Relaxed structures from a DFT study of one Ru atom on free-standing monolayer h-BN with a Stone-Wales defect

They can include metastable forms and reference structures, such as a clean host or a free molecule. Learned potentials proposed many of the starting structures, and made any amorphous part.

A slab (B36N36Ru, net moment 2 μB), relaxed in r2SCAN+rVV10:
73
Lattice="14.9964 0 0 -7.4982 12.9873 0 0 0 14" pbc="T T F"
N 3.179 4.028 5.821
B 1.93 4.758 5.821
N 1.9 6.185 5.83
N 0.678 4.069 5.877
B 4.428 4.721 5.888
N 4.412 6.159 5.932
B 0.63 6.876 5.917
B 3.153 6.879 5.918
N 4.4 1.819 6.002
B 5.657 2.526 6.011
B 3.193 2.595 5.957
B 0.747 2.675 6.041
N 5.665 3.973 5.973
B -0.599 4.711 5.986
N -0.621 6.152 5.969
N 0.612 8.313 5.992
N 3.126 8.303 6.049
B 4.311 0.371 6.098
B 6.85 0.355 6.131
N 6.899 1.797 6.1
N 1.955 1.94 6.11
N -1.807 3.916 6.145
B 6.915 4.678 6.091
B -1.872 6.86 6.092
B 5.656 6.853 6.124
N -1.893 8.306 6.122
B -0.645 9.028 6.073
B 1.866 9.019 6.071
N -0.66 10.469 6.115
N -1.921 12.635 6.125
N -0.412 1.874 6.206
B 8.162 2.504 6.17
N 8.164 3.947 6.163
N 10.678 3.922 6.248
B 11.927 4.647 6.195
B 9.42 4.655 6.225
N -3.097 6.103 6.181
N 6.904 6.12 6.166
B -3.146 9.028 6.241
N -3.177 10.479 6.246
N 1.85 10.452 6.194
B -1.92 11.192 6.154
B 0.598 11.178 6.161
N 0.604 12.619 6.189
N -4.478 12.654 6.216
B 9.364 0.335 6.288
N 0.102 0.517 6.344
N 9.414 1.778 6.272
B 13.226 2.447 6.284
B 10.691 2.474 6.318
N 9.403 6.101 6.273
B 8.149 6.829 6.308
B 10.646 6.829 6.264
N -4.374 8.278 6.327
N 5.632 8.28 6.312
B 4.367 8.984 6.281
B 1.779 0.529 6.409
N 11.957 1.732 6.448
B 3.095 11.147 6.391
B -4.44 11.204 6.399
N 3.096 12.589 6.444
N 8.129 8.262 6.493
B 9.374 8.993 6.507
N 4.328 10.393 6.51
B 6.87 8.976 6.573
B 11.841 0.29 6.676
N -5.642 10.431 6.701
N 6.837 10.376 6.942
B 5.534 11.05 6.9
N 5.426 12.464 7.149
B 8.127 11.055 7.212
B 6.75 12.871 7.343
Ru -6.593 12.839 8.179

A slab (B36N36Ru), relaxed in r2SCAN+rVV10:
73
Lattice="14.9964 0 0 -7.4982 12.9873 0 0 0 14" pbc="T T F"
N 6.796 10.276 5.82
N 4.293 10.352 5.814
B 5.544 11.006 5.846
N 5.589 8.179 5.891
B 4.333 8.92 5.923
B 6.848 8.866 5.873
B 3.097 11.139 6.032
N 8.13 8.219 6.06
N 5.64 12.423 6.053
B 11.967 0.273 6.225
B 5.632 6.782 6.19
B 8.157 6.787 6.209
N 3.091 8.258 6.168
B 9.347 8.995 6.214
N 1.837 10.45 6.162
N 3.166 12.585 6.168
B 9.413 0.326 6.334
N 6.903 6.076 6.265
B 1.849 9.01 6.254
N -5.711 10.456 6.297
B 7.932 11.029 6.291
B 0.594 11.185 6.311
N 9.459 1.764 6.449
B 9.446 4.637 6.447
N 9.417 6.082 6.351
B 10.646 6.833 6.413
N -4.39 8.288 6.355
B -3.169 9.056 6.438
N -0.674 10.489 6.399
B 7.037 12.54 6.38
N 0.627 12.624 6.374
B 6.866 0.359 6.523
N 12.032 1.724 6.463
B 8.193 2.489 6.52
B 10.744 2.461 6.479
N 8.188 3.929 6.487
N 10.713 3.913 6.518
B 6.926 4.653 6.48
N 4.392 6.123 6.468
B 3.138 6.858 6.471
N -1.909 8.332 6.516
N 0.601 8.323 6.465
B -0.658 9.048 6.459
N -3.21 10.515 6.455
B -1.937 11.218 6.471
B -4.488 11.255 6.477
N 0.275 0.694 6.639
N 6.918 1.795 6.604
B 11.948 4.658 6.618
N -3.095 6.116 6.567
B -1.875 6.885 6.618
N -1.924 12.658 6.563
B 4.309 0.402 6.733
B 13.284 2.474 6.683
N 5.676 3.969 6.692
B 0.632 6.902 6.692
N -4.507 12.718 6.677
B 5.673 2.526 6.754
N -1.782 3.943 6.785
B 4.433 4.72 6.762
N -0.62 6.188 6.786
N 1.904 6.207 6.789
N 4.413 1.841 6.931
N -0.335 1.956 6.853
B -0.582 4.756 6.956
B 1.77 0.596 7.071
N 3.206 4.072 7.103
B 1.951 4.813 7.095
B 3.228 2.633 7.196
B 0.782 2.748 7.26
N 0.691 4.151 7.269
N 1.992 1.992 7.427
Ru -6.938 12.177 8.186

A slab (B36N36Ru, net moment 2 μB), relaxed in r2SCAN+rVV10:
73
Lattice="14.9964 0 0 -7.4982 12.9873 0 0 0 14" pbc="T T F"
Ru -6.593 12.842 5.821
B 6.751 12.873 6.659
B 8.127 11.056 6.784
N 5.427 12.465 6.85
N 6.837 10.376 7.051
B 5.534 11.051 7.093
B 11.841 0.29 7.325
N -5.642 10.432 7.294
B 6.87 8.976 7.416
N 8.129 8.262 7.496
B 9.374 8.993 7.484
N 4.328 10.393 7.48
B 1.78 0.529 7.593
N 11.957 1.732 7.554
B 3.095 11.147 7.602
B -4.441 11.205 7.599
N 3.096 12.589 7.555
B 9.364 0.335 7.713
N 0.104 0.515 7.66
N 9.414 1.777 7.731
B 13.226 2.447 7.718
B 10.691 2.474 7.684
N 10.678 3.922 7.75
N 9.403 6.101 7.72
B 8.149 6.829 7.683
B 10.646 6.829 7.727
N -4.374 8.278 7.663
N 5.632 8.279 7.674
B 4.367 8.983 7.705
N -3.177 10.479 7.75
N -0.412 1.873 7.797
B 8.162 2.504 7.833
N 8.165 3.947 7.838
B 11.927 4.646 7.8
B 9.42 4.655 7.772
N -3.097 6.102 7.81
N 6.904 6.119 7.826
B -3.146 9.028 7.751
N 1.85 10.452 7.797
B -1.92 11.192 7.844
B 0.598 11.178 7.834
N 0.604 12.618 7.812
N -4.478 12.654 7.788
B 4.311 0.37 7.907
B 6.85 0.355 7.873
N 6.899 1.797 7.906
N 1.956 1.94 7.889
N -1.807 3.915 7.853
B 6.915 4.678 7.907
B -1.872 6.86 7.897
B 5.656 6.853 7.865
N -1.893 8.306 7.865
N 3.126 8.302 7.935
B -0.645 9.028 7.915
B 1.866 9.019 7.915
N -0.66 10.469 7.878
N -1.921 12.634 7.88
N 4.4 1.818 8.005
B 5.657 2.526 7.994
B 3.193 2.595 8.046
B 0.747 2.675 7.959
N 5.665 3.973 8.028
B -0.599 4.711 8.009
N -0.621 6.152 8.019
N 0.612 8.312 7.993
N 0.678 4.069 8.121
B 4.428 4.722 8.109
N 4.412 6.159 8.059
B 0.63 6.876 8.07
B 3.153 6.878 8.069
N 3.179 4.028 8.179
B 1.93 4.758 8.174
N 1.9 6.185 8.158

A slab (B36N36Ru, net moment 2 μB), relaxed in r2SCAN+rVV10:
73
Lattice="14.9964 0 0 -7.4982 12.9873 0 0 0 14" pbc="T T F"
B 1.3 0.836 5.854
N -0.156 0.803 6.107
N 1.881 2.129 6.187
N -0.584 2.163 6.349
B 0.65 2.887 6.488
B 3.132 2.568 6.875
B 13.141 2.579 6.908
N 0.65 4.167 7.021
N 11.941 1.758 7.154
N -1.853 3.995 7.235
N 3.138 3.994 7.191
B 6.921 12.905 7.225
N 4.286 1.742 7.27
B 10.664 2.475 7.337
B -0.623 4.764 7.315
B 1.92 4.775 7.278
B 11.91 0.312 7.389
N 9.396 1.759 7.428
B 5.576 2.461 7.396
N 5.617 3.915 7.45
B 9.386 0.32 7.534
N 6.85 1.756 7.48
B 8.122 2.47 7.472
N 8.133 3.911 7.529
N 10.651 3.919 7.452
B 4.387 4.669 7.467
B 11.892 4.666 7.494
N 5.619 12.506 7.536
Ru 1.319 0.11 7.555
B 6.853 0.315 7.606
B 6.877 4.627 7.579
B 9.392 4.627 7.592
N 1.908 6.154 7.644
N 0.63 12.596 7.645
N 3.156 12.596 7.573
B 4.294 0.305 7.71
N -0.608 6.145 7.677
N 4.394 6.097 7.701
N 6.888 6.065 7.745
N -1.901 12.596 7.744
N -3.1 6.085 7.754
N 9.395 6.059 7.782
B -1.86 6.832 7.817
B 3.158 6.843 7.767
B 5.649 6.803 7.805
B 8.142 6.777 7.847
B 0.649 6.858 7.751
N 1.9 10.446 7.85
B 5.643 11.092 7.811
B 0.64 11.161 7.802
B 3.153 11.157 7.776
B 10.644 6.787 7.873
N 5.652 8.245 7.927
N 0.65 8.287 7.903
N 3.151 8.272 7.906
B -0.606 9 7.941
B 1.902 9.004 7.9
B 4.402 8.972 7.925
N -0.606 10.443 7.913
N 4.392 10.41 7.891
N 6.924 10.408 7.907
B 8.212 11.112 7.873
B -1.868 11.156 7.924
N -4.342 8.215 8.045
N 8.147 8.214 7.985
N -1.848 8.259 7.968
B -3.099 8.961 8.041
B 6.912 8.956 7.959
B 9.402 8.927 8.074
N -5.582 10.356 8.129
N -3.086 10.396 8.072
B -4.33 11.111 8.14
N -4.354 12.536 8.146

A slab (B36N36Ru), relaxed in r2SCAN+rVV10:
73
Lattice="14.9964 0 0 -7.4982 12.9873 0 0 0 14" pbc="T T F"
N -0.253 1.135 5.869
Ru -5.94 12.055 5.946
B 1.18 0.99 5.952
B 6.998 12.831 6.396
N 1.788 2.134 6.591
N -0.626 2.304 6.568
B 0.617 2.89 6.965
N 5.727 12.485 7.038
B 3.084 2.574 7.081
N -4.365 12.42 7.092
B 4.302 0.294 7.201
B 11.978 0.317 7.161
N 4.309 1.766 7.152
N 11.938 1.783 7.183
B 13.127 2.637 7.154
B 8.157 10.965 7.323
B 6.865 0.314 7.425
B 9.418 0.32 7.404
N 6.86 1.758 7.386
N 9.403 1.762 7.402
B 5.586 2.469 7.364
B 10.668 2.478 7.422
N -1.903 12.584 7.438
N 3.202 12.597 7.367
B 8.13 2.47 7.469
N 3.123 3.969 7.532
B 5.661 11.098 7.462
N 0.647 12.594 7.485
N 5.617 3.912 7.553
N 8.134 3.906 7.622
N 6.899 10.373 7.647
B -4.323 11.069 7.558
B 3.171 11.161 7.584
N 10.651 3.912 7.672
N -1.857 3.98 7.722
N 0.639 4.09 7.685
B 6.876 4.618 7.686
B 4.38 4.654 7.672
N -5.586 10.331 7.674
N 4.413 10.424 7.679
N 1.914 10.454 7.743
B -1.863 11.153 7.687
B 0.652 11.163 7.673
B 9.391 4.617 7.755
B 1.91 4.732 7.771
N -3.088 10.396 7.824
N -0.601 10.449 7.81
B -0.625 4.731 7.876
B 11.886 4.656 7.851
N 4.392 6.09 7.882
N 6.885 6.057 7.859
N 9.392 6.054 7.939
B 5.644 6.796 7.903
B 8.138 6.768 7.934
N 5.647 8.243 7.927
B 6.9 8.943 7.871
B 9.401 8.911 7.915
B 1.91 9.018 7.931
B 4.409 8.989 7.87
N 1.911 6.145 8.027
B 3.16 6.845 7.975
B 10.639 6.785 8.042
N -4.346 8.227 8.049
N 8.143 8.212 7.953
N 3.158 8.288 7.965
B -3.099 8.971 8.015
B -0.601 9.014 8.006
N -3.105 6.085 8.075
N -0.608 6.142 8.13
B -1.862 6.836 8.131
B 0.653 6.859 8.097
N -1.848 8.277 8.109
N 0.657 8.304 8.058

A slab (B36N36Ru), relaxed in r2SCAN+rVV10:
73
Lattice="14.9964 0 0 -7.4982 12.9873 0 0 0 14" pbc="T T F"
N -0.64 1.808 6.074
N 1.88 1.808 6.073
B 3.132 2.531 6.139
B 13.105 2.531 6.137
B 8.118 11.168 6.138
N -6.878 12.613 6.074
B 1.884 0.351 6.16
B 4.376 0.355 6.156
B 6.871 0.359 6.168
B 9.366 0.359 6.168
B 11.861 0.355 6.158
B 14.353 0.351 6.163
N 4.374 1.802 6.156
N 6.87 1.802 6.172
N 9.366 1.802 6.172
N 11.862 1.802 6.156
B 0.62 2.54 6.159
B 5.622 2.524 6.168
B 8.118 2.524 6.174
B 10.615 2.524 6.167
N -1.881 3.971 6.154
N 0.62 3.986 6.15
N 3.121 3.971 6.156
N 5.62 3.967 6.172
N 8.118 3.967 6.177
N 10.617 3.967 6.17
B -0.629 4.696 6.154
B 1.869 4.696 6.155
B 4.371 4.691 6.167
B 6.869 4.688 6.176
B 9.367 4.689 6.175
B 11.866 4.691 6.165
N -3.13 6.133 6.17
N -0.631 6.137 6.161
N 1.871 6.137 6.162
N 4.37 6.133 6.172
N 6.869 6.131 6.177
N 9.368 6.131 6.176
B -1.88 6.855 6.166
B 0.62 6.856 6.163
B 3.12 6.855 6.167
B 5.619 6.853 6.174
B 8.118 6.852 6.175
B 10.617 6.853 6.173
N -4.378 8.294 6.171
N -1.879 8.296 6.168
N 0.62 8.297 6.167
N 3.119 8.296 6.169
N 5.618 8.294 6.172
N 8.118 8.295 6.171
B -3.128 9.016 6.166
B -0.629 9.018 6.167
B 1.869 9.018 6.168
B 4.368 9.016 6.168
B 6.867 9.015 6.167
B 9.369 9.015 6.166
N -5.626 10.456 6.154
N -3.125 10.456 6.162
N -0.628 10.459 6.168
N 1.868 10.46 6.168
N 4.365 10.457 6.164
N 6.866 10.456 6.156
B -4.372 11.178 6.154
B -1.877 11.18 6.164
B 0.62 11.181 6.168
B 3.117 11.18 6.165
B 5.612 11.179 6.158
N -4.362 12.615 6.151
N -1.874 12.623 6.163
N 0.62 12.624 6.169
N 3.114 12.623 6.164
N 5.602 12.615 6.157
Ru 0.63 1.087 7.927

A slab (B36N36Ru), relaxed in r2SCAN+rVV10:
73
Lattice="14.9964 0 0 -7.4982 12.9873 0 0 0 14" pbc="T T F"
N -0.612 1.808 6.073
N 11.864 1.808 6.074
B 0.639 2.531 6.137
B 10.613 2.531 6.139
B 5.626 11.168 6.137
N 5.626 12.613 6.073
B 1.883 0.355 6.154
B 4.378 0.359 6.167
B 6.874 0.359 6.169
B 9.369 0.355 6.157
B 11.86 0.351 6.161
B 14.388 0.351 6.16
N 1.882 1.802 6.154
N 4.378 1.802 6.172
N 6.874 1.802 6.173
N 9.37 1.802 6.157
B 3.129 2.524 6.166
B 5.626 2.524 6.175
B 8.122 2.524 6.169
B 13.124 2.54 6.16
N -1.872 3.986 6.153
N 0.629 3.971 6.155
N 3.128 3.967 6.172
N 5.626 3.967 6.179
N 8.124 3.967 6.174
N 10.623 3.971 6.157
B -0.623 4.696 6.156
B 1.879 4.691 6.167
B 4.377 4.689 6.177
B 6.875 4.688 6.177
B 9.373 4.691 6.169
B 11.875 4.696 6.157
N -3.123 6.137 6.164
N -0.621 6.137 6.164
N 1.878 6.133 6.173
N 4.376 6.131 6.178
N 6.875 6.131 6.179
N 9.374 6.133 6.173
B -1.872 6.856 6.165
B 0.628 6.855 6.169
B 3.127 6.853 6.175
B 5.626 6.852 6.177
B 8.125 6.853 6.175
B 10.624 6.855 6.169
N -4.371 8.296 6.169
N -1.872 8.297 6.169
N 0.627 8.296 6.171
N 3.126 8.294 6.173
N 5.626 8.295 6.172
N 8.126 8.294 6.172
B -3.122 9.018 6.169
B -0.623 9.018 6.169
B 1.875 9.016 6.169
B 4.375 9.015 6.167
B 6.877 9.015 6.166
B 9.376 9.016 6.167
N -5.617 10.457 6.162
N -3.121 10.46 6.168
N -0.624 10.46 6.17
N 1.872 10.457 6.164
N 4.373 10.456 6.155
N 6.879 10.456 6.154
B -4.369 11.18 6.164
B -1.872 11.181 6.169
B 0.624 11.18 6.166
B 3.12 11.178 6.156
B 8.132 11.178 6.154
N -6.854 12.615 6.151
N -4.366 12.623 6.162
N -1.872 12.624 6.17
N 0.622 12.623 6.165
N 3.11 12.615 6.153
Ru 13.124 1.081 7.927

A slab (B36N36Ru), relaxed in r2SCAN+rVV10:
73
Lattice="14.9964 0 0 -7.4982 12.9873 0 0 0 14" pbc="T T F"
N 4.345 6.137 5.718
B 3.094 6.86 5.741
N 5.6 3.97 5.803
B 4.351 4.696 5.773
B 6.85 4.689 5.795
N 1.843 6.141 5.763
N 6.847 6.133 5.771
N 9.348 6.131 5.847
B 0.592 6.861 5.803
B 5.594 6.853 5.765
B 8.096 6.853 5.84
N 0.586 8.305 5.812
N 3.089 8.303 5.789
B 1.837 9.023 5.832
N 6.851 1.808 5.922
B 5.601 2.53 5.923
B 8.102 2.527 5.921
N 3.104 3.982 5.855
N 8.101 3.968 5.858
B 1.852 4.702 5.87
B 9.351 4.686 5.886
N -3.153 6.136 5.884
N -0.657 6.139 5.856
B -1.908 6.864 5.873
B 10.595 6.856 5.882
N -4.403 8.298 5.95
N -1.915 8.311 5.899
N 5.586 8.291 5.862
B -0.663 9.028 5.883
B 4.337 9.017 5.907
N -0.668 10.469 5.935
N 1.836 10.464 5.909
B 0.585 11.188 5.925
N 0.586 12.63 5.943
B 6.838 0.366 5.963
B 9.331 0.362 6.021
N 9.351 1.805 6.019
N 0.609 3.987 6.035
N 10.601 3.963 5.989
B -0.649 4.699 5.983
B 11.845 4.694 5.97
N 8.091 8.294 5.954
B -3.164 9.037 5.998
B 6.827 8.993 6.045
N 4.359 1.817 6.089
B 10.605 2.521 6.113
B 3.121 2.563 6.106
N -1.903 3.981 6.072
B 9.347 9.006 6.065
N 4.331 10.448 6.106
N -3.173 10.482 6.147
B -1.915 11.193 6.053
B 3.081 11.178 6.054
N -1.908 12.634 6.055
N 3.068 12.622 6.138
B 4.355 0.372 6.235
N 11.848 1.8 6.36
B 0.647 2.588 6.419
B 13.093 2.568 6.381
N -5.65 10.42 6.377
N 6.812 10.389 6.419
B -4.408 11.206 6.418
B 11.79 0.333 6.454
N 1.908 1.888 6.473
B 5.551 11.139 6.476
N -4.362 12.659 6.603
N -0.627 1.978 6.719
B 8.078 10.966 6.768
N 5.422 12.529 6.853
B 2.099 0.595 7.115
B -6.898 12.28 7.741
Ru 14.118 0.585 7.981
N 1.283 0.325 8.282

A slab (B36N36Ru, net moment 4 μB), relaxed in r2SCAN+rVV10:
73
Lattice="14.9964 0 0 -7.4982 12.9873 0 0 0 14" pbc="T T F"
Ru 13.596 0.807 5.718
B -7.395 12.927 5.996
N -0.681 2.056 7.042
N -6.555 12.442 6.95
N 5.376 12.548 7.044
B 0.606 2.554 7.426
B 5.589 11.185 7.427
B 1.987 0.333 7.465
B 11.788 0.338 7.542
N 1.876 1.786 7.482
B 13.099 2.608 7.541
N 6.889 10.468 7.482
B 8.203 11.099 7.465
N 11.845 1.819 7.563
B 3.109 2.516 7.78
N 0.62 3.964 7.833
B 6.873 9.036 7.781
N 4.375 10.468 7.834
B 10.609 2.532 7.858
N -1.895 3.992 7.948
N 3.114 3.961 7.878
B 1.865 4.685 7.931
N 5.625 8.309 7.879
B 4.373 9.029 7.932
N -5.607 10.439 7.934
N -4.346 12.623 7.934
N 3.093 12.631 7.949
N 4.362 1.804 7.959
N 9.363 1.811 7.999
B 5.612 2.529 8.036
N 5.614 3.971 8.001
N 10.611 3.972 7.999
B -0.628 4.69 7.976
B 4.363 4.689 7.963
B 6.863 4.695 8.027
N 4.369 6.135 7.991
N 6.866 6.139 8.002
B 3.12 6.856 8.04
B 5.619 6.864 7.964
B 8.113 6.862 8.036
N 8.117 8.306 7.959
B -4.361 11.175 8.031
B 3.122 11.185 7.977
B 4.386 0.365 8.055
B 9.357 0.367 8.065
N 6.863 1.809 8.117
B 8.114 2.532 8.066
N 8.112 3.974 8.051
B 9.362 4.694 8.066
B 11.859 4.699 8.064
N -0.626 6.128 8.147
N 1.871 6.128 8.06
N 9.362 6.138 8.118
B 0.624 6.851 8.145
N 3.126 8.302 8.06
B 1.877 9.02 8.146
B 9.375 9.006 8.056
N 1.878 10.464 8.148
B 6.87 0.367 8.186
N -3.132 6.135 8.198
B -1.876 6.849 8.22
B 10.615 6.853 8.186
N -4.378 8.294 8.209
N 0.627 8.296 8.213
N -3.124 10.461 8.221
B 0.628 11.186 8.221
N -1.875 12.631 8.209
N 0.619 12.632 8.198
N -1.875 8.294 8.281
B -3.126 9.015 8.25
B -0.623 9.017 8.267
N -0.623 10.463 8.282
B -1.873 11.186 8.25

A slab (B36N36Ru, net moment 2 μB), relaxed in r2SCAN+rVV10:
73
Lattice="14.9964 0 0 -7.4982 12.9873 0 0 0 14" pbc="T T F"
Ru 13.582 0.817 5.72
B -7.407 12.936 5.989
N -6.563 12.447 6.937
N -0.691 2.063 7.044
N 5.365 12.553 7.044
B 0.597 2.559 7.424
B 5.579 11.189 7.424
B 1.978 0.338 7.453
B 11.78 0.342 7.546
N 1.868 1.791 7.474
B 13.091 2.613 7.546
N 6.88 10.473 7.473
B 8.194 11.104 7.452
N 11.838 1.823 7.569
B 3.101 2.521 7.773
N 0.612 3.969 7.835
B 6.865 9.041 7.771
N 4.366 10.472 7.834
N 4.354 1.808 7.949
B 10.601 2.537 7.862
N 3.106 3.965 7.873
B 1.857 4.689 7.93
N 5.617 8.313 7.872
N 8.109 8.311 7.946
B 4.365 9.033 7.929
N -5.615 10.443 7.92
N -4.354 12.627 7.922
B 4.378 0.369 8.045
N 9.355 1.815 8.001
B 5.604 2.534 8.026
N -1.903 3.996 7.954
N 5.606 3.976 7.991
N 8.104 3.979 8.043
N 10.603 3.977 8
B -0.636 4.694 7.98
B 4.355 4.693 7.956
B 6.855 4.7 8.017
N 4.361 6.14 7.985
N 6.858 6.144 7.99
B 3.112 6.861 8.038
B 5.61 6.868 7.955
B 8.105 6.867 8.024
B 9.367 9.01 8.043
B -4.369 11.18 8.018
B 3.114 11.189 7.981
N 3.085 12.636 7.955
B 9.349 0.371 8.068
N 6.855 1.814 8.11
B 8.105 2.536 8.062
B 9.354 4.699 8.061
B 11.851 4.704 8.067
N 1.863 6.133 8.06
N 9.354 6.143 8.108
B 0.616 6.855 8.147
N 3.118 8.306 8.06
B 1.869 9.025 8.148
B 6.862 0.371 8.181
N -3.141 6.139 8.197
N -0.634 6.132 8.15
B -1.884 6.854 8.221
B 10.607 6.858 8.178
N -4.386 8.299 8.199
N 0.619 8.3 8.215
B -3.134 9.02 8.243
N -3.132 10.466 8.211
N 1.87 10.469 8.151
B -1.881 11.19 8.244
B 0.62 11.191 8.222
N -1.883 12.635 8.201
N 0.61 12.636 8.199
N -1.883 8.299 8.279
B -0.631 9.022 8.267
N -0.631 10.468 8.28

A slab (B36N36Ru), relaxed in r2SCAN+rVV10:
73
Lattice="14.9964 0 0 -7.4982 12.9873 0 0 0 14" pbc="T T F"
Ru 12.947 1.448 5.63
N 6.796 10.263 6.633
B 5.554 11.014 6.747
B 6.835 8.862 6.827
N 4.295 10.366 6.826
N 5.577 8.187 6.94
N 8.114 8.218 7.032
B 4.325 8.932 6.969
B 7.934 11.069 6.972
N 5.693 12.442 6.993
B 3.082 11.138 7.059
B 11.952 0.268 7.202
B 5.621 6.792 7.25
B 8.143 6.788 7.228
N 3.083 8.27 7.232
B 9.323 9.003 7.181
N 1.82 10.449 7.204
N -5.749 10.475 7.205
B 7.14 12.531 7.228
N 3.142 12.572 7.187
N 6.889 6.081 7.31
B 1.833 9.012 7.304
B 9.395 0.315 7.379
N 9.401 6.082 7.373
B 10.63 6.833 7.429
N -4.416 8.294 7.363
N -0.7 10.489 7.446
B 0.573 11.181 7.357
N 0.604 12.619 7.421
N 9.436 1.757 7.505
B 10.71 2.459 7.547
N 8.173 3.928 7.529
B 9.432 4.637 7.483
B 6.914 4.656 7.523
N 4.382 6.133 7.526
B 3.125 6.865 7.521
N -1.933 8.333 7.542
N 0.583 8.325 7.503
B -0.68 9.047 7.497
B -3.196 9.059 7.463
N -3.247 10.521 7.496
B -1.967 11.215 7.524
B -4.536 11.257 7.484
B 6.843 0.355 7.571
N 11.994 1.703 7.596
N 6.9 1.792 7.643
B 13.304 2.436 7.64
B 8.174 2.486 7.566
N 10.696 3.91 7.557
B 11.946 4.648 7.628
N -3.111 6.113 7.577
B -1.893 6.883 7.632
N -1.953 12.656 7.617
N 5.663 3.971 7.726
B 0.613 6.899 7.712
N -4.558 12.718 7.74
B 4.282 0.4 7.784
N 0.295 0.597 7.805
B 5.661 2.528 7.782
N -1.784 3.934 7.757
B 4.423 4.728 7.798
N -0.636 6.184 7.791
N 1.887 6.205 7.805
N 4.399 1.84 7.943
B -0.598 4.745 7.941
B 1.771 0.647 7.973
N -0.347 1.87 8.055
N 3.194 4.076 8.113
B 1.929 4.803 8.09
B 3.226 2.644 8.183
N 0.674 4.131 8.246
B 0.752 2.722 8.302
N 1.991 1.994 8.37

A slab (B36N36Ru), relaxed in r2SCAN+rVV10:
73
Lattice="14.9964 0 0 -7.4982 12.9873 0 0 0 14" pbc="T T F"
B 5.626 6.839 6.136
N 5.626 8.284 6.073
N 4.366 10.466 6.076
N 6.886 10.466 6.072
B 3.115 11.189 6.144
B 8.138 11.189 6.136
B 1.879 0.361 6.166
B 4.377 0.359 6.177
B 6.875 0.359 6.18
B 9.374 0.361 6.173
B 11.875 0.367 6.159
B 14.374 0.367 6.155
N -0.621 1.808 6.163
N 1.878 1.804 6.171
N 4.377 1.802 6.178
N 6.876 1.802 6.18
N 9.374 1.804 6.176
N 11.873 1.808 6.166
B 0.628 2.526 6.167
B 3.127 2.523 6.173
B 5.626 2.523 6.177
B 8.125 2.523 6.177
B 10.624 2.526 6.171
B 13.124 2.527 6.166
N -1.872 3.968 6.17
N 0.627 3.967 6.169
N 3.126 3.965 6.171
N 5.626 3.965 6.17
N 8.126 3.965 6.173
N 10.625 3.967 6.171
B -0.623 4.688 6.169
B 1.876 4.686 6.167
B 4.375 4.686 6.165
B 6.877 4.686 6.166
B 9.377 4.687 6.169
B 11.875 4.689 6.17
N -3.12 6.13 6.17
N -0.624 6.13 6.17
N 1.873 6.127 6.163
N 4.374 6.127 6.153
N 6.879 6.127 6.154
N 9.379 6.127 6.163
B 3.12 6.849 6.155
B 8.132 6.849 6.156
B -1.872 6.852 6.17
B 0.625 6.851 6.166
B 10.627 6.851 6.165
N -4.366 8.294 6.163
N -1.872 8.295 6.172
N 0.622 8.294 6.166
N 3.11 8.286 6.153
N 8.142 8.286 6.154
B -3.12 9.017 6.169
B -0.625 9.017 6.172
B 1.871 9.013 6.16
B 4.362 9.009 6.161
B 6.889 9.01 6.16
B 9.381 9.013 6.156
N -5.616 10.46 6.154
N -3.12 10.46 6.173
N -0.624 10.46 6.177
N 1.872 10.46 6.162
B -4.369 11.182 6.167
B -1.872 11.182 6.177
B 0.624 11.182 6.173
B 5.626 11.199 6.161
N -6.869 12.629 6.153
N -4.371 12.625 6.171
N -1.872 12.625 6.18
N 0.626 12.625 6.178
N 3.125 12.629 6.162
N 5.626 12.644 6.153
Ru 5.617 9.744 7.928

A slab (B36N36Ru), relaxed in r2SCAN+rVV10:
73
Lattice="14.9964 0 0 -7.4982 12.9873 0 0 0 14" pbc="T T F"
B 1.882 0.366 6.141
B 11.855 0.366 6.137
B 6.869 9.003 6.138
N 6.869 10.448 6.073
N -6.868 12.631 6.075
N 5.609 12.631 6.073
B 4.372 0.359 6.171
B 6.869 0.359 6.177
B 9.365 0.359 6.168
B 14.367 0.375 6.161
N -0.63 1.821 6.154
N 1.872 1.807 6.16
N 4.37 1.803 6.176
N 6.869 1.802 6.181
N 9.367 1.803 6.173
N 11.865 1.807 6.156
B 0.62 2.531 6.159
B 3.121 2.526 6.171
B 5.619 2.524 6.18
B 8.118 2.524 6.179
B 10.616 2.526 6.169
B 13.117 2.531 6.158
N -1.881 3.972 6.166
N 0.621 3.972 6.167
N 3.12 3.968 6.176
N 5.619 3.966 6.181
N 8.118 3.966 6.181
N 10.617 3.968 6.175
B -0.63 4.691 6.168
B 1.871 4.69 6.171
B 4.37 4.688 6.177
B 6.869 4.688 6.179
B 9.368 4.688 6.177
B 11.867 4.69 6.171
N -3.128 6.132 6.173
N -0.63 6.133 6.172
N 1.869 6.132 6.172
N 4.368 6.13 6.173
N 6.869 6.13 6.174
N 9.369 6.13 6.175
B -1.879 6.853 6.172
B 0.62 6.853 6.171
B 3.118 6.851 6.169
B 5.618 6.85 6.168
B 8.12 6.85 6.169
B 10.619 6.851 6.171
N -4.374 8.292 6.167
N -1.878 8.295 6.172
N 0.619 8.295 6.17
N 3.115 8.292 6.163
N 5.616 8.292 6.155
N 8.121 8.292 6.156
B -3.126 9.016 6.168
B -0.63 9.017 6.171
B 1.867 9.016 6.165
B 4.363 9.014 6.154
B 9.375 9.014 6.158
N -5.612 10.451 6.154
N -3.124 10.458 6.167
N -0.63 10.46 6.172
N 1.864 10.458 6.163
N 4.353 10.451 6.151
B -4.372 11.178 6.159
B -1.877 11.181 6.171
B 0.618 11.181 6.169
B 3.113 11.178 6.154
B 5.605 11.174 6.159
B 8.132 11.174 6.161
N -4.374 12.624 6.16
N -1.878 12.625 6.176
N 0.619 12.625 6.173
N 3.115 12.624 6.154
Ru 6.867 11.902 7.927
